Relaxed surfaces of V2TeO7 (P212121)

Miller indices refer to the conventional cell with roughly a = 8.7 Å, b = 8.8 Å, c = 8.8 Å. A slab's termination, or an adsorbate's site, needn't be the most stable one. Unless it was free, the lattice is the bulk crystal's, which may come from another functional.

A (100) slab (56 O, 8 Te and 16 V atoms), relaxed in r2SCAN with the first 44 atoms held:
80
Lattice="8.8118 0 0 0 8.8476 0 0 0 32.1434" pbc="T T F"
O 5.058 2.833 11.655
O 0.958 4.341 11.707
O 3.753 7.257 11.739
O 7.853 8.765 11.688
O 7.47 3.531 12.753
O 8.413 6.252 12.877
V 5.771 3.214 13.031
V 8.091 7.859 13.176
Te 0.321 4.335 13.507
O 1.18 2.512 13.605
O 5.005 4.681 13.707
O 2.255 5.256 13.753
O 6.661 8.016 14.016
O 0.599 8.59 14.062
O 5.585 1.912 14.164
Te 4.727 0.089 14.261
V 3.685 5.412 14.593
V 1.366 1.21 14.737
O 4.008 7.02 14.892
O 3.064 0.893 15.016
O 8.159 6.014 16.029
O 5.364 0.083 16.062
O 0.652 1.591 16.114
O 3.448 4.507 16.081
O 5.748 5.316 17.127
O 4.804 2.596 17.251
V 7.446 5.633 17.406
V 5.127 0.989 17.551
Te 4.084 4.513 17.882
O 3.226 6.336 17.98
O 2.151 3.592 18.128
O 8.213 4.166 18.082
O 3.807 0.257 18.436
O 6.557 0.832 18.39
O 7.632 6.935 18.538
Te 8.49 8.759 18.636
V 0.721 3.435 18.967
V 3.04 7.638 19.112
O 0.398 1.828 19.267
O 1.342 7.955 19.391
O 5.058 2.833 20.404
O 7.853 8.765 20.437
O 0.958 4.341 20.456
O 3.753 7.257 20.489
O 7.621 6.064 7.288
O 5.242 0.688 7.393
V 7.208 5.657 8.749
O 4.514 2.905 8.793
O 5.503 5.247 8.812
V 5.052 1.186 8.873
O 2.164 3.725 9.342
O 8.197 4.251 9.304
O 3.131 6.166 9.293
O 3.796 0.154 9.613
O 6.558 0.904 9.713
Te 4.021 4.47 9.813
O 7.504 6.995 9.827
Te 8.339 8.792 9.838
V 0.693 3.525 10.175
V 3.005 7.599 10.343
O 0.37 1.925 10.409
O 1.331 7.971 10.577
O 7.48 3.547 21.567
O 8.442 6.348 21.734
V 5.807 3.175 21.8
V 8.119 7.949 21.968
Te 4.791 0.046 22.33
O 1.308 2.572 22.317
Te 0.473 4.368 22.306
O 2.254 5.328 22.43
O 5.015 4.578 22.53
O 6.648 8.149 22.801
O 0.614 8.675 22.839
O 5.681 1.742 22.851
O 3.308 0.823 23.331
V 3.76 5.61 23.271
V 1.604 1.234 23.395
O 4.297 7.329 23.35
O 3.57 5.112 24.75
O 1.19 1.64 24.855

A (001) slab (56 O, 8 Te and 16 V atoms), relaxed in r2SCAN with the first 44 atoms held:
80
Lattice="8.7493 0 0 0 8.8118 0 0 0 33.0232" pbc="T T F"
O 3.367 8.413 11.704
O 8.47 3.226 11.788
O 0.279 7.632 12.387
O 5.382 4.008 12.472
O 2.23 3.753 12.709
V 0.853 3.04 13.09
V 3.666 8.091 13.311
O 1.132 1.342 13.407
O 4.506 6.661 13.468
O 4.552 0.599 14.042
O 2.178 7.853 14.217
Te 0.377 8.49 14.211
Te 4.752 4.727 14.389
O 6.552 5.364 14.383
O 0.177 3.807 14.557
O 0.131 6.557 15.132
O 5.506 3.064 15.192
V 8.041 5.127 15.288
V 5.228 1.366 15.509
O 6.604 0.652 15.89
O 1.008 0.398 16.128
O 4.654 5.585 16.212
O 4.095 1.18 16.811
O 7.742 4.804 16.896
O 2.145 5.058 17.133
V 3.522 5.771 17.514
V 0.708 0.721 17.735
O 3.243 7.47 17.831
O 8.618 2.151 17.892
O 8.572 8.213 18.466
Te 3.998 0.321 18.634
O 2.197 0.958 18.64
O 6.571 3.448 18.807
Te 8.372 4.084 18.812
O 4.197 5.005 18.981
O 4.243 2.255 19.555
O 7.617 5.748 19.616
V 5.083 3.685 19.712
V 7.896 7.446 19.933
O 6.52 8.159 20.314
O 8.47 3.226 20.636
O 3.367 8.413 20.551
O 0.279 7.632 21.235
O 5.382 4.008 21.319
O 0.513 0.775 7.38
O 2.4 5.01 7.921
V 0.907 0.685 8.902
O 2.727 0.655 9.046
V 2.803 5.336 9.413
O 3.436 6.978 9.551
O 0.066 8.085 9.631
O 0.486 2.127 9.691
O 4.138 4.278 9.913
Te 4.187 8.744 9.943
Te 8.43 4.02 9.984
O 6.568 3.108 10.101
O 1.434 4.949 10.418
O 7.606 5.694 10.802
V 5.115 3.291 10.946
O 4.394 1.748 10.966
V 7.968 7.382 11.023
O 6.564 8.151 11.262
O 2.185 3.745 21.762
V 0.781 2.977 22
O 4.355 6.154 22.057
V 3.634 7.697 22.077
O 1.143 1.288 22.221
O 7.315 0.543 22.606
O 2.181 7.514 22.923
Te 0.319 8.426 23.039
Te 4.562 4.338 23.08
O 4.611 8.684 23.111
O 8.263 6.533 23.333
O 8.684 3.679 23.392
O 5.313 2.573 23.472
V 5.947 0.93 23.61
O 6.022 5.061 23.977
V 7.842 5.091 24.121
O 6.349 0.604 25.102
O 8.237 5.181 25.643

A (010) slab (56 O, 8 Te and 16 V atoms), relaxed in r2SCAN with the first 48 atoms held:
80
Lattice="8.7493 0 0 0 8.8476 0 0 0 33.9056" pbc="T T F"
O 4.095 6.336 11.524
O 1.132 0.893 11.686
V 5.228 7.638 11.709
O 8.618 5.256 12.495
O 4.243 3.592 12.599
V 0.853 1.21 13.384
O 5.506 7.955 13.408
O 8.47 2.512 13.57
O 6.571 4.341 13.792
V 5.083 3.435 14.029
O 2.23 1.591 14.097
O 0.177 8.59 14.151
O 5.382 1.828 14.351
Te 8.372 4.335 14.428
O 7.742 6.252 15.148
Te 4.752 8.759 15.071
O 4.197 4.166 15.349
O 2.145 6.014 15.402
V 8.041 7.859 15.471
O 6.552 8.765 15.708
O 4.654 6.935 15.929
O 7.617 3.531 16.092
V 3.522 5.633 16.115
O 0.131 8.016 16.901
O 4.506 0.832 17.005
V 7.896 3.214 17.79
O 3.243 5.316 17.814
O 0.279 1.912 17.976
O 2.178 0.083 18.197
V 3.666 0.989 18.435
O 6.52 2.833 18.503
O 8.572 4.681 18.557
Te 0.377 0.089 18.834
O 3.367 2.596 18.757
Te 3.998 4.513 19.477
O 1.008 7.02 19.554
O 4.552 0.257 19.755
O 6.604 7.257 19.808
V 0.708 5.412 19.877
O 2.197 4.507 20.114
O 4.095 6.336 20.335
O 1.132 0.893 20.498
V 5.228 7.638 20.521
O 8.618 5.256 21.307
O 4.243 3.592 21.41
V 0.853 1.21 22.196
O 5.506 7.955 22.22
O 8.47 2.512 22.382
O 6.684 3.589 8.23
O 4.473 0.884 8.347
O 1.875 0.423 9.136
V 3.56 0.974 9.626
V 7.364 3.51 9.651
O 8.291 1.994 9.838
O 8.537 4.876 9.757
Te 0.282 0.193 10.105
O 3.493 2.583 10.205
Te 4.131 4.394 10.708
O 6.119 3.739 10.841
O 1.072 7.145 10.812
O 4.348 0.122 10.951
O 6.627 7.36 10.973
V 0.739 5.509 11.08
O 2.177 4.574 11.197
O 6.552 4.274 22.709
V 5.113 3.338 22.826
O 2.253 1.487 22.932
O 8.723 8.726 22.954
O 5.447 1.703 23.093
O 1.744 5.108 23.064
Te 8.506 4.454 23.198
O 7.867 6.265 23.7
Te 4.657 8.655 23.8
O 4.162 3.971 24.148
O 3.916 6.854 24.067
V 2.99 5.338 24.255
V 7.935 7.873 24.28
O 6.25 8.425 24.769
O 0.098 7.963 25.559
O 2.309 5.259 25.676

A (110) slab (56 O, 8 Te and 16 V atoms), relaxed in r2SCAN with the first 44 atoms held:
80
Lattice="8.8476 0 0 0 12.4176 0 0 0 29.797" pbc="T T F"
O 3.531 9.402 11.598
O 3.592 4.546 11.665
O 8.016 10.866 11.924
O 7.955 6.01 11.991
O 6.336 3.678 12.317
V 7.859 9.26 12.336
O 6.252 8.82 12.351
O 0.083 0.81 12.463
O 4.341 7.032 12.476
O 2.596 2.045 12.912
Te 4.513 3.001 12.852
V 7.638 4.608 12.99
O 0.257 3.588 13.05
Te 4.335 8.753 13.305
V 0.989 2.028 13.352
O 5.316 1.288 13.489
O 8.59 8.947 13.894
O 2.512 8.213 13.979
O 6.014 11.221 14.409
O 7.257 5.072 14.469
O 5.256 7.555 14.842
V 5.633 0.28 14.883
V 1.21 8.879 14.914
O 0.832 1.604 14.955
O 2.833 4.086 15.328
O 1.591 10.355 15.388
O 6.935 0.946 15.818
O 4.166 0.212 15.903
O 0.893 7.87 16.308
V 5.412 7.131 16.445
Te 8.759 0.405 16.492
O 4.681 5.57 16.747
V 3.214 4.55 16.807
Te 0.089 6.158 16.945
O 7.02 7.113 16.885
O 8.765 2.126 17.321
O 4.507 8.348 17.334
O 1.828 0.339 17.446
O 1.912 5.48 17.48
V 3.435 12.317 17.461
O 3.531 3.149 17.806
O 3.592 10.71 17.873
O 8.016 4.613 18.132
O 7.955 12.174 18.199
O 5.788 6.147 7.326
O 5.358 1.34 8.71
V 5.936 6.239 8.89
O 2.45 10.269 9.225
O 6.972 7.63 9.418
O 7.146 5.119 9.513
O 4.329 6.314 9.666
V 5.349 0.916 10.225
Te 8.433 6.596 10.205
O 4.413 11.851 10.399
V 3.038 10.757 10.614
O 6.982 0.616 10.768
Te 8.802 12.245 10.864
O 4.529 2.217 11.131
O 1.907 6.544 11.058
V 3.48 6.144 11.202
O 8.724 8.382 11.175
O 1.757 11.594 11.465
O 6.181 9.982 18.332
O 4.3 0.776 18.622
V 7.904 3.015 18.595
O 6.331 2.614 18.739
O 0.105 6.941 18.666
Te 4.378 9.332 18.933
O 2.559 8.543 19.029
V 7.461 10.819 19.183
O 8.837 9.725 19.398
Te 4.009 2.563 19.592
V 0.926 8.243 19.572
O 8.753 2.845 20.131
O 2.722 4.039 20.284
O 2.548 1.529 20.379
O 6.874 11.307 20.572
V 1.512 2.92 20.907
O 0.934 7.818 21.087
O 1.364 3.011 22.471
